Relaxed point defects in AlGa2P3 (Cmc21)

Each is one defect in a periodic cell, named by the atoms that it adds and removes. Nearby atoms may have rearranged, and its site needn't be the most stable one. Unless it was free, the lattice is the bulk crystal's, which may come from another functional.

One interstitial H atom (Al6Ga12HP18, net moment 1 μB), relaxed in r2SCAN with the lattice free:
37
Lattice="5.7889 -3.3463 -6.3629 -5.7711 -3.3334 -6.3534 0.0155 0.0097 -19.0796" pbc="T T T"
Ga -1.898 -5.549 -28.607
P 1.92 -5.556 -26.223
Al -0.01 -4.451 -25.441
Ga 3.819 -4.412 -25.41
P 0.027 -4.46 -23.067
P -3.818 -4.433 -23.029
P 3.881 -4.44 -23.048
Al 0.03 -2.214 -22.338
Ga -1.898 -5.552 -22.233
Ga -3.822 -2.21 -22.231
H -1.342 -3.019 -20.728
P -0.179 -2.327 -19.983
P 3.835 -2.233 -19.883
Al 0.02 -4.51 -19.056
Ga 3.87 -4.452 -19.07
Ga -3.83 -4.438 -19.066
Ga 1.93 -1.106 -19.049
P -3.832 -4.442 -16.691
P 0.026 -4.448 -16.688
P 3.871 -4.444 -16.695
Ga -3.833 -2.217 -15.897
Al 0.022 -2.215 -15.89
P -1.917 -5.555 -13.522
P 3.85 -2.256 -13.508
P -3.833 -2.227 -13.522
P 0.01 -2.217 -13.513
Al 0.011 -4.447 -12.711
P -3.819 -4.433 -10.353
P 3.858 -4.448 -10.351
P 0.019 -4.457 -10.332
Ga -3.835 -2.218 -9.53
Al 0.007 -2.224 -9.537
Ga 3.862 -2.228 -9.544
P -3.866 -2.239 -7.159
P -0.007 -2.226 -7.157
Ga -1.947 -1.125 -6.358
Ga 1.932 -1.112 -6.371
